Relaxed structures: Fm-3m Pb(111) on R-3m Y2C(0001)

1 cell of Pb(111) on 1 of Y2C(0001), with [1-10] along [1-210]; the film is strained by +2.9% and +2.9% in the plane and −3.3% along its normal. The learned potential PET-MAD placed the film on the substrate, for up to three pairs of terminations. DFT then relaxed up to 6 Å on each side of the interface, with the rest of the substrate held and the rest of the film rigid, and the same atoms of each slab alone.

The interface (C2Pb5Y4), relaxed in r2SCAN+rVV10:
11
Lattice="3.6102 0 0 -1.8051 3.1265 0 0 0 35.84" pbc="T T F"
Y 0.017 2.097 6.699
C 1.819 1.056 7.993
Y 0.02 0.013 9.378
Y 1.837 1.032 12.787
C -1.773 3.117 14.13
Y 0.034 2.072 15.464
Pb 1.856 1.046 18.138
Pb 0.108 0.029 20.789
Pb 0.129 2.098 23.551
Pb 1.938 1.057 26.396
Pb 0.139 0.015 29.052

The strained slab of Fm-3m Pb(111) alone (Pb5), relaxed in r2SCAN+rVV10:
5
Lattice="3.6102 0 0 -1.8051 3.1265 0 0 0 24" pbc="T T F"
Pb 1.775 1.159 6.587
Pb 0.042 0.075 9.178
Pb 0.144 2.096 11.989
Pb 1.952 1.055 14.834
Pb 0.154 0.013 17.491
